Relaxed point defects in TiS3 (P21/m)

Each is one defect in a periodic cell, named by the atoms that it adds and removes. Nearby atoms may have rearranged, and its site needn't be the most stable one. Unless it was free, the lattice is the bulk crystal's, which may come from another functional.

One interstitial Zn atom (S36Ti12Zn, charge +2), loosely relaxed in HSE06:
49
Lattice="3.8394 0 8.75 9.9918 0 0.0164 0 10.2076 0" pbc="T T T"
Zn 1.955 7.655 0.046
S 1.677 5.935 1.539
S 1.675 9.374 1.542
S 1.667 2.549 1.609
S 4.653 2.549 1.555
S 6.66 2.551 1.556
S 9.652 2.551 1.615
S 4.642 5.957 1.595
S 6.647 5.958 1.556
S 4.642 9.347 1.594
S 6.647 9.353 1.558
S 9.641 5.952 1.669
S 9.64 9.359 1.668
Ti 5.654 0.865 3.033
Ti 5.656 4.237 3.033
Ti 10.65 0.907 3.115
Ti 10.651 4.194 3.114
Ti 5.663 7.654 3.055
Ti 10.655 7.655 3.135
S 3.15 0.873 3.931
S 8.165 0.882 3.93
S 3.152 4.232 3.931
S 8.165 4.221 3.929
S 3.157 7.656 3.965
S 8.177 7.655 3.959
S 5.659 2.552 4.812
S 5.67 5.931 4.797
S 10.675 5.929 4.838
S 5.669 9.382 4.797
S 10.676 9.383 4.837
S 10.632 2.553 4.87
Ti 3.177 2.552 5.715
Ti 8.137 2.555 5.731
Ti 3.155 5.902 5.681
Ti 8.203 5.887 5.662
Ti 3.158 9.41 5.68
Ti 8.204 9.43 5.662
S 7.207 7.658 7.034
S 4.18 7.659 7.084
S 4.169 0.849 7.18
S 7.156 0.831 7.178
S 9.164 0.871 7.189
S 12.153 0.864 7.195
S 9.165 4.24 7.189
S 12.153 4.242 7.196
S 4.169 4.261 7.18
S 7.157 4.277 7.179
S 9.197 7.659 7.186
S 12.174 7.657 7.237

One interstitial Zn atom (S36Ti12Zn, charge +1, atomic moments summing to 0.7 μB), loosely relaxed in HSE06:
49
Lattice="3.8394 0 8.75 9.9918 0 0.0164 0 10.2076 0" pbc="T T T"
Zn 4.179 7.659 0.098
S 1.688 2.549 1.569
S 4.675 2.549 1.627
S 6.684 2.55 1.617
S 9.673 2.548 1.59
S 1.701 5.948 1.59
S 4.662 5.933 1.567
S 6.683 5.954 1.645
S 9.688 5.955 1.576
S 6.676 9.349 1.638
S 1.695 9.356 1.581
S 4.653 9.371 1.58
S 9.681 9.351 1.583
Ti 5.674 0.898 3.112
Ti 10.679 0.856 3.062
Ti 5.677 4.201 3.116
Ti 10.678 4.24 3.063
Ti 5.669 7.652 3.12
Ti 10.675 7.653 3.067
S 8.162 7.653 3.943
S 3.181 0.855 3.957
S 8.172 0.852 3.954
S 3.182 4.243 3.958
S 8.174 4.245 3.953
S 3.176 7.653 3.951
S 10.672 2.552 4.831
S 5.651 5.927 4.819
S 10.676 5.943 4.812
S 5.654 9.384 4.819
S 10.677 9.37 4.812
S 5.7 2.55 4.865
Ti 3.166 2.553 5.721
Ti 8.193 2.552 5.72
Ti 3.162 5.969 5.73
Ti 8.176 5.955 5.703
Ti 3.162 9.345 5.73
Ti 8.174 9.356 5.707
S 6.858 7.655 6.954
S 9.409 7.653 7.014
S 7.181 0.847 7.195
S 9.187 0.84 7.179
S 4.172 0.851 7.187
S 12.158 0.851 7.211
S 4.17 4.257 7.191
S 7.18 4.265 7.192
S 9.186 4.258 7.181
S 12.156 4.253 7.208
S 4.191 7.66 7.18
S 12.107 7.653 7.185

One interstitial Zn atom (S36Ti12Zn), loosely relaxed in HSE06:
49
Lattice="3.8394 0 8.75 9.9918 0 0.0164 0 10.2076 0" pbc="T T T"
S 4.669 5.959 1.543
S 4.672 2.546 1.62
S 1.679 2.55 1.572
S 6.683 2.55 1.621
S 9.662 2.551 1.598
S 1.703 5.948 1.596
S 6.688 5.951 1.646
S 9.691 5.955 1.57
S 4.655 9.335 1.558
S 1.693 9.362 1.586
S 6.676 9.357 1.635
S 9.68 9.35 1.581
Ti 5.663 0.886 3.104
Ti 10.669 0.851 3.067
Ti 5.669 4.213 3.108
Ti 10.672 4.247 3.067
Ti 5.67 7.653 3.115
Ti 10.672 7.653 3.07
S 3.177 0.849 3.961
S 8.165 0.832 3.979
S 3.181 4.251 3.961
S 8.166 4.266 3.977
S 3.171 7.653 3.951
S 8.164 7.653 3.95
S 10.669 2.553 4.832
S 5.644 5.931 4.809
S 10.674 5.941 4.807
S 5.647 9.379 4.81
S 10.677 9.372 4.807
S 5.694 2.549 4.856
Ti 3.165 2.554 5.712
Ti 8.187 2.552 5.716
Ti 3.155 5.99 5.75
Ti 3.159 9.323 5.749
Ti 8.173 6.01 5.766
Ti 8.174 9.3 5.769
S 6.763 7.652 6.95
S 9.545 7.654 6.976
S 7.178 0.847 7.209
S 9.184 0.845 7.193
S 4.172 0.854 7.188
S 12.158 0.856 7.213
S 4.169 4.253 7.191
S 7.176 4.26 7.206
S 9.181 4.255 7.194
S 12.155 4.25 7.213
S 4.218 7.656 7.166
S 12.088 7.658 7.193
Zn 8.099 7.654 8.703

One interstitial Zn atom (S36Ti12Zn, charge -1, atomic moments summing to 0.8 μB), loosely relaxed in HSE06:
49
Lattice="3.8394 0 8.75 9.9918 0 0.0164 0 10.2076 0" pbc="T T T"
S 6.68 2.548 1.516
S 4.676 2.554 1.531
S 1.676 2.549 1.596
S 9.657 2.552 1.623
S 1.695 5.943 1.609
S 6.675 5.942 1.641
S 4.663 5.967 1.551
S 9.681 5.955 1.594
S 4.655 9.339 1.553
S 1.687 9.364 1.602
S 6.668 9.351 1.622
S 9.673 9.356 1.602
Ti 10.669 0.853 3.095
Ti 5.671 0.965 3.101
Ti 5.679 4.124 3.108
Ti 10.671 4.245 3.094
Ti 5.674 7.66 3.125
Ti 10.671 7.654 3.089
S 3.167 7.655 3.946
S 8.168 7.657 3.946
S 8.181 0.844 3.98
S 3.163 0.859 3.962
S 3.168 4.238 3.961
S 8.181 4.254 3.979
S 5.647 5.929 4.793
S 10.678 5.944 4.817
S 5.65 9.377 4.8
S 10.679 9.37 4.819
S 5.687 2.55 4.902
S 10.669 2.553 4.854
Ti 3.168 2.552 5.717
Ti 8.183 2.55 5.718
Ti 3.174 5.99 5.734
Ti 3.174 9.323 5.736
Ti 8.161 6.011 5.755
Ti 8.161 9.3 5.76
S 6.759 7.651 6.957
S 9.536 7.655 6.972
S 4.175 0.846 7.185
S 7.179 0.845 7.208
S 9.185 0.839 7.189
S 12.16 0.85 7.217
S 4.173 4.255 7.187
S 7.178 4.264 7.205
S 9.183 4.264 7.187
S 12.159 4.26 7.213
S 4.225 7.654 7.165
S 12.098 7.657 7.18
Zn 8.103 7.655 8.716

One interstitial Zn atom (S36Ti12Zn, charge -2), relaxed in HSE06:
49
Lattice="3.8394 0 8.75 9.9918 0 0.0164 0 10.2076 0" pbc="T T T"
S 1.672 2.541 1.581
S 6.679 2.533 1.577
S 4.674 2.557 1.59
S 9.654 2.56 1.615
S 1.692 5.938 1.594
S 6.678 5.927 1.611
S 4.663 5.971 1.552
S 9.678 5.962 1.587
S 4.658 9.347 1.552
S 6.675 9.345 1.602
S 1.686 9.35 1.589
S 9.671 9.361 1.591
Ti 10.668 0.848 3.085
Ti 5.669 0.899 3.106
Ti 5.677 4.181 3.113
Ti 10.671 4.248 3.088
Ti 5.679 7.653 3.119
Ti 10.669 7.652 3.088
S 3.171 7.657 3.944
S 8.169 7.66 3.944
S 8.175 0.838 3.976
S 3.171 0.851 3.957
S 3.173 4.248 3.958
S 8.176 4.27 3.975
S 10.669 2.551 4.846
S 5.649 5.926 4.812
S 10.678 5.945 4.817
S 5.652 9.378 4.816
S 10.676 9.369 4.818
S 5.685 2.542 4.875
Ti 3.173 2.553 5.709
Ti 8.18 2.554 5.709
Ti 3.174 5.994 5.739
Ti 3.174 9.321 5.74
Ti 8.163 6.018 5.758
Ti 8.165 9.301 5.762
S 6.752 7.658 6.959
S 9.537 7.656 6.988
S 4.179 0.847 7.182
S 9.188 0.846 7.191
S 7.181 0.853 7.213
S 12.163 0.857 7.22
S 4.177 4.25 7.185
S 7.179 4.267 7.208
S 9.185 4.26 7.187
S 12.162 4.261 7.216
S 4.227 7.654 7.168
S 12.092 7.66 7.182
Zn 8.09 7.657 8.721
